Relaxed structures: Fm-3m Co2FeAl(100) on P42/mnm MgH2(100)

5 cells of Co2FeAl(100) on 6 of MgH2(100), with [031] along [010]; the film is strained by +0.4% and +0.1% in the plane and −0.3% along its normal. The learned potential PET-MAD placed the film on the substrate, for up to three pairs of terminations. DFT then relaxed up to 6 Å on each side of the interface, with the rest of the substrate held and the rest of the film rigid, and the same atoms of each slab alone.

The interface (25 Al, 50 Co, 25 Fe, 108 H and 54 Mg atoms), relaxed in r2SCAN+rVV10:
262
Lattice="0 8.9351 0 -8.9631 0 0 0 0 48" pbc="T T F"
H -7.473 0.658 7.235
H -4.485 0.658 7.235
H -1.498 0.658 7.235
H -7.473 5.125 7.235
H -4.485 5.125 7.235
H -1.498 5.125 7.235
Mg -5.978 0.104 8.202
Mg -2.99 0.104 8.202
Mg -0.003 0.104 8.202
Mg -5.978 4.572 8.202
Mg -2.99 4.572 8.202
Mg -0.003 4.572 8.202
H -7.471 3.487 9.035
H -4.484 3.487 9.035
H -1.496 3.487 9.035
H -7.471 7.955 9.035
H -4.484 7.955 9.035
H -1.496 7.955 9.035
H -5.975 1.291 9.663
H -2.987 1.291 9.663
H 0.001 1.291 9.663
H -5.975 5.758 9.663
H -2.987 5.758 9.663
H 0.001 5.758 9.663
Mg -7.467 2.234 10.474
Mg -4.48 2.234 10.474
Mg -1.492 2.234 10.474
Mg -7.467 6.702 10.474
Mg -4.48 6.702 10.474
Mg -1.492 6.702 10.474
H -8.961 3.107 11.344
H -5.974 3.107 11.344
H -2.986 3.107 11.344
H -8.961 7.575 11.344
H -5.974 7.575 11.344
H -2.986 7.575 11.344
H -7.468 0.877 11.844
H -4.481 0.877 11.844
H -1.493 0.877 11.844
H -7.468 5.345 11.844
H -4.481 5.345 11.844
H -1.493 5.345 11.844
Mg -5.975 0 12.695
Mg -2.988 0 12.695
Mg 0 0 12.695
Mg -5.975 4.468 12.695
Mg -2.988 4.468 12.695
Mg 0 4.468 12.695
H -7.469 3.596 13.567
H -4.482 3.596 13.567
H -1.494 3.596 13.567
H -7.469 8.063 13.567
H -4.482 8.063 13.567
H -1.494 8.063 13.567
H -5.975 1.362 14.056
H -2.988 1.362 14.056
H 0 1.362 14.056
H -5.975 5.829 14.056
H -2.988 5.829 14.056
H 0 5.829 14.056
Mg -7.469 2.234 14.928
Mg -4.482 2.234 14.928
Mg -1.494 2.234 14.928
Mg -7.469 6.701 14.928
Mg -4.482 6.701 14.928
Mg -1.494 6.701 14.928
H -5.975 3.106 15.8
H -2.988 3.106 15.8
H 0 3.106 15.8
H -5.975 7.573 15.8
H -2.988 7.573 15.8
H 0 7.573 15.8
H -7.469 0.872 16.29
H -4.482 0.872 16.29
H -1.494 0.872 16.29
H -7.469 5.34 16.29
H -4.482 5.34 16.29
H -1.494 5.34 16.29
Mg -5.975 0 17.162
Mg -2.988 0 17.162
Mg 0 0 17.162
Mg -5.975 4.468 17.162
Mg -2.988 4.468 17.162
Mg 0 4.468 17.162
H -7.469 3.596 18.034
H -4.482 3.596 18.034
H -1.494 3.596 18.034
H -7.469 8.063 18.034
H -4.482 8.063 18.034
H -1.494 8.063 18.034
H -5.975 1.362 18.524
H -2.988 1.362 18.524
H 0 1.362 18.524
H -5.975 5.829 18.524
H -2.988 5.829 18.524
H 0 5.829 18.524
Mg -7.469 2.234 19.396
Mg -4.482 2.234 19.396
Mg -1.494 2.234 19.396
Mg -7.469 6.701 19.396
Mg -4.482 6.701 19.396
Mg -1.494 6.701 19.396
H -5.975 3.106 20.268
H -2.988 3.106 20.268
H 0 3.106 20.268
H -5.975 7.573 20.268
H -2.988 7.573 20.268
H 0 7.573 20.268
H -7.469 0.872 20.758
H -4.482 0.872 20.758
H -1.494 0.872 20.758
H -7.469 5.34 20.758
H -4.482 5.34 20.758
H -1.494 5.34 20.758
Mg -8.96 4.494 21.63
Mg -5.977 4.485 21.634
Mg -2.986 4.489 21.639
Mg -8.961 8.912 21.646
Mg -5.978 8.924 21.631
Mg -2.987 8.919 21.622
H -7.468 3.613 22.499
H -4.489 3.619 22.51
H -1.49 3.608 22.469
H -4.483 8.068 22.546
H -1.498 8.074 22.547
H -7.455 8.069 22.552
H -3.038 1.368 22.931
H -0.017 1.393 22.931
H -5.983 1.371 22.956
H -8.938 5.809 23.022
H -5.984 5.854 23.029
H -2.925 5.854 23.018
Mg -1.542 2.237 23.75
Mg -7.477 2.223 23.784
Mg -4.492 2.228 23.843
Mg -4.473 6.678 23.88
Mg -7.476 6.725 23.994
Mg -1.415 6.726 23.964
H -5.974 3.055 24.738
H -2.978 3.13 24.683
H -8.949 3.027 24.755
H -3.005 7.5 24.825
H -8.928 7.541 24.874
H -5.983 7.565 24.979
H -1.672 0.877 25.096
H -4.696 0.841 25.219
H -4.281 5.279 25.169
H -7.701 1.009 25.254
H -7.315 5.238 25.274
H -1.316 5.336 25.381
Mg -5.675 4.417 26.02
Mg -3.219 8.901 26.005
Mg -8.771 4.329 26.187
Mg -2.764 4.404 26.208
Mg -6.363 0.203 26.254
Mg -0.403 1.233 26.44
H -1.371 3.019 26.583
H -4.324 3.022 26.841
H -7.121 3.581 27.197
H -4.423 7.17 27.308
H -1.097 8.515 27.359
H -8.038 6.513 27.766
Co -4.596 1.434 28.077
Co -1.343 3.07 28.145
Co -8.533 8.27 28.139
Co -7.582 2.223 28.152
Co -4.176 3.773 28.226
Co -6.934 4.876 28.194
Co -0.663 5.864 28.154
Co -3.107 6.597 28.168
Co -5.815 7.395 28.155
Co -2.257 0.335 28.287
Al -6.693 0.368 29.434
Fe -0.405 1.262 29.492
Fe -2.325 4.807 29.531
Al -4.964 5.664 29.547
Fe -4.06 8.399 29.543
Fe -5.891 3.054 29.614
Al -8.614 3.939 29.587
Fe -7.659 6.631 29.595
Al -3.054 2.189 29.66
Al -1.387 7.529 29.68
Co -4.947 1.258 30.946
Co -5.851 7.516 30.948
Co -2.257 0.364 31
Co -7.635 2.132 30.968
Co -1.345 3.043 30.997
Co -4.078 3.935 30.993
Co -6.777 4.825 30.977
Co -0.488 5.72 30.994
Co -3.197 6.606 30.986
Co -8.512 8.427 30.972
Fe -6.741 0.362 32.363
Al -0.469 1.253 32.38
Fe -3.166 2.148 32.39
Al -5.859 3.034 32.386
Fe -8.54 3.93 32.387
Al -2.274 4.827 32.377
Fe -4.97 5.727 32.379
Al -7.647 6.624 32.377
Fe -1.371 7.509 32.388
Al -4.066 8.405 32.374
Co -2.269 0.36 33.784
Co -4.958 1.254 33.784
Co -7.647 2.147 33.784
Co -1.373 3.041 33.784
Co -4.062 3.935 33.784
Co -6.75 4.828 33.784
Co -0.476 5.721 33.784
Co -3.165 6.615 33.784
Co -5.854 7.509 33.784
Co -8.543 8.402 33.784
Al -6.75 0.36 35.19
Fe -0.476 1.254 35.19
Al -3.165 2.147 35.19
Fe -5.854 3.041 35.19
Al -8.543 3.935 35.19
Fe -2.269 4.828 35.19
Al -4.958 5.721 35.19
Fe -7.647 6.615 35.19
Al -1.373 7.509 35.19
Fe -4.062 8.402 35.19
Co -2.269 0.36 36.596
Co -4.958 1.254 36.596
Co -7.647 2.147 36.596
Co -1.373 3.041 36.596
Co -4.062 3.935 36.596
Co -6.75 4.828 36.596
Co -0.476 5.721 36.596
Co -3.165 6.615 36.596
Co -5.854 7.509 36.596
Co -8.543 8.402 36.596
Fe -6.75 0.36 38.003
Al -0.476 1.254 38.003
Fe -3.165 2.147 38.003
Al -5.854 3.041 38.003
Fe -8.543 3.935 38.003
Al -2.269 4.828 38.003
Fe -4.958 5.721 38.003
Al -7.647 6.615 38.003
Fe -1.373 7.509 38.003
Al -4.062 8.402 38.003
Co -2.269 0.36 39.41
Co -4.958 1.254 39.41
Co -7.647 2.147 39.41
Co -1.373 3.041 39.41
Co -4.062 3.935 39.41
Co -6.75 4.828 39.41
Co -0.476 5.721 39.41
Co -3.165 6.615 39.41
Co -5.854 7.509 39.41
Co -8.543 8.402 39.41
Al -6.75 0.36 40.816
Fe -0.476 1.254 40.816
Al -3.165 2.147 40.816
Fe -5.854 3.041 40.816
Al -8.543 3.935 40.816
Fe -2.269 4.828 40.816
Al -4.958 5.721 40.816
Fe -7.647 6.615 40.816
Al -1.373 7.509 40.816
Fe -4.062 8.402 40.816

The strained slab of Fm-3m Co2FeAl(100) alone (25 Al, 50 Co and 25 Fe atoms), relaxed in r2SCAN+rVV10:
100
Lattice="0 8.9351 0 -8.9631 0 0 0 0 25.92" pbc="T T F"
Co -2.326 0.307 6.503
Co -5.015 1.201 6.503
Co -7.704 2.094 6.503
Co -1.43 2.988 6.503
Co -4.119 3.881 6.503
Co -6.808 4.775 6.503
Co -0.534 5.668 6.503
Co -3.222 6.562 6.503
Co -5.912 7.455 6.503
Co -8.6 8.349 6.503
Al -6.808 0.307 8.013
Al -3.222 2.094 8.013
Al -8.6 3.881 8.013
Al -5.015 5.668 8.013
Al -1.43 7.455 8.013
Fe -0.534 1.201 8.062
Fe -5.911 2.988 8.062
Fe -2.326 4.775 8.062
Fe -7.704 6.562 8.062
Fe -4.119 8.349 8.062
Co -2.326 0.307 9.431
Co -5.015 1.201 9.431
Co -7.704 2.094 9.431
Co -1.43 2.988 9.431
Co -4.119 3.881 9.431
Co -6.808 4.775 9.431
Co -0.534 5.668 9.431
Co -3.222 6.562 9.431
Co -5.911 7.455 9.431
Co -8.6 8.349 9.431
Fe -6.808 0.307 10.852
Al -0.534 1.201 10.859
Fe -3.222 2.094 10.852
Al -5.911 2.988 10.859
Fe -8.6 3.881 10.852
Al -2.326 4.775 10.859
Fe -5.015 5.668 10.852
Al -7.704 6.562 10.859
Fe -1.43 7.455 10.852
Al -4.119 8.349 10.859
Co -2.326 0.307 12.257
Co -5.015 1.201 12.257
Co -7.704 2.094 12.257
Co -1.43 2.988 12.257
Co -4.119 3.881 12.257
Co -6.808 4.775 12.257
Co -0.533 5.668 12.257
Co -3.222 6.562 12.257
Co -5.911 7.455 12.257
Co -8.6 8.349 12.257
Al -6.808 0.307 13.663
Fe -0.533 1.201 13.663
Al -3.222 2.094 13.663
Fe -5.911 2.988 13.663
Al -8.6 3.881 13.663
Fe -2.326 4.775 13.663
Al -5.015 5.668 13.663
Fe -7.704 6.562 13.663
Al -1.43 7.455 13.663
Fe -4.119 8.349 13.663
Co -2.326 0.307 15.07
Co -5.015 1.201 15.07
Co -7.704 2.094 15.07
Co -1.43 2.988 15.07
Co -4.119 3.881 15.07
Co -6.808 4.775 15.07
Co -0.533 5.668 15.07
Co -3.222 6.562 15.07
Co -5.911 7.455 15.07
Co -8.6 8.349 15.07
Fe -6.808 0.307 16.476
Al -0.533 1.201 16.476
Fe -3.222 2.094 16.476
Al -5.911 2.988 16.476
Fe -8.6 3.881 16.476
Al -2.326 4.775 16.476
Fe -5.015 5.668 16.476
Al -7.704 6.562 16.476
Fe -1.43 7.455 16.476
Al -4.119 8.349 16.476
Co -2.326 0.307 17.883
Co -5.015 1.201 17.883
Co -7.704 2.094 17.883
Co -1.43 2.988 17.883
Co -4.119 3.881 17.883
Co -6.808 4.775 17.883
Co -0.533 5.668 17.883
Co -3.222 6.562 17.883
Co -5.911 7.455 17.883
Co -8.6 8.349 17.883
Al -6.808 0.307 19.289
Fe -0.533 1.201 19.289
Al -3.222 2.094 19.289
Fe -5.911 2.988 19.289
Al -8.6 3.881 19.289
Fe -2.326 4.775 19.289
Al -5.015 5.668 19.289
Fe -7.704 6.562 19.289
Al -1.43 7.455 19.289
Fe -4.119 8.349 19.289

The strained slab of Fm-3m Co2FeAl(100) alone (25 Al, 50 Co and 25 Fe atoms), relaxed in r2SCAN+rVV10:
100
Lattice="0 8.9351 0 -8.9631 0 0 0 0 25.92" pbc="T T F"
Al -2.425 0.189 6.599
Al -7.802 1.976 6.599
Al -4.217 3.763 6.599
Al -0.632 5.55 6.599
Al -6.01 7.337 6.599
Fe -5.113 1.083 6.691
Fe -1.528 2.87 6.691
Fe -6.906 4.657 6.691
Fe -3.321 6.444 6.691
Fe -8.698 8.231 6.691
Co -6.906 0.189 7.961
Co -0.632 1.083 7.961
Co -3.321 1.976 7.961
Co -6.01 2.87 7.961
Co -8.698 3.763 7.961
Co -2.424 4.657 7.961
Co -5.113 5.55 7.961
Co -7.802 6.444 7.961
Co -1.528 7.337 7.961
Co -4.217 8.231 7.961
Al -5.113 1.083 9.441
Al -1.528 2.87 9.441
Al -6.906 4.657 9.441
Al -3.321 6.444 9.441
Al -8.698 8.231 9.441
Fe -2.424 0.189 9.451
Fe -7.802 1.976 9.451
Fe -4.217 3.763 9.451
Fe -0.632 5.55 9.451
Fe -6.009 7.337 9.451
Co -6.906 0.189 10.832
Co -0.631 1.083 10.833
Co -3.321 1.976 10.832
Co -6.009 2.87 10.833
Co -8.698 3.763 10.832
Co -2.424 4.657 10.833
Co -5.113 5.55 10.832
Co -7.802 6.444 10.833
Co -1.528 7.337 10.832
Co -4.217 8.231 10.833
Al -2.424 0.189 12.257
Fe -5.113 1.083 12.257
Al -7.802 1.976 12.257
Fe -1.528 2.87 12.257
Al -4.217 3.763 12.257
Fe -6.906 4.657 12.257
Al -0.631 5.55 12.257
Fe -3.32 6.444 12.257
Al -6.009 7.337 12.257
Fe -8.698 8.231 12.257
Co -6.906 0.189 13.663
Co -0.631 1.083 13.663
Co -3.32 1.976 13.663
Co -6.009 2.87 13.663
Co -8.698 3.763 13.663
Co -2.424 4.657 13.663
Co -5.113 5.55 13.663
Co -7.802 6.444 13.663
Co -1.528 7.337 13.663
Co -4.217 8.231 13.663
Fe -2.424 0.189 15.07
Al -5.113 1.083 15.07
Fe -7.802 1.976 15.07
Al -1.528 2.87 15.07
Fe -4.217 3.763 15.07
Al -6.906 4.657 15.07
Fe -0.631 5.55 15.07
Al -3.32 6.444 15.07
Fe -6.009 7.337 15.07
Al -8.698 8.231 15.07
Co -6.906 0.189 16.476
Co -0.631 1.083 16.476
Co -3.32 1.976 16.476
Co -6.009 2.87 16.476
Co -8.698 3.763 16.476
Co -2.424 4.657 16.476
Co -5.113 5.55 16.476
Co -7.802 6.444 16.476
Co -1.528 7.337 16.476
Co -4.217 8.231 16.476
Al -2.424 0.189 17.883
Fe -5.113 1.083 17.883
Al -7.802 1.976 17.883
Fe -1.528 2.87 17.883
Al -4.217 3.763 17.883
Fe -6.906 4.657 17.883
Al -0.631 5.55 17.883
Fe -3.32 6.444 17.883
Al -6.009 7.337 17.883
Fe -8.698 8.231 17.883
Co -6.906 0.189 19.289
Co -0.631 1.083 19.289
Co -3.32 1.976 19.289
Co -6.009 2.87 19.289
Co -8.698 3.763 19.289
Co -2.424 4.657 19.289
Co -5.113 5.55 19.289
Co -7.802 6.444 19.289
Co -1.528 7.337 19.289
Co -4.217 8.231 19.289
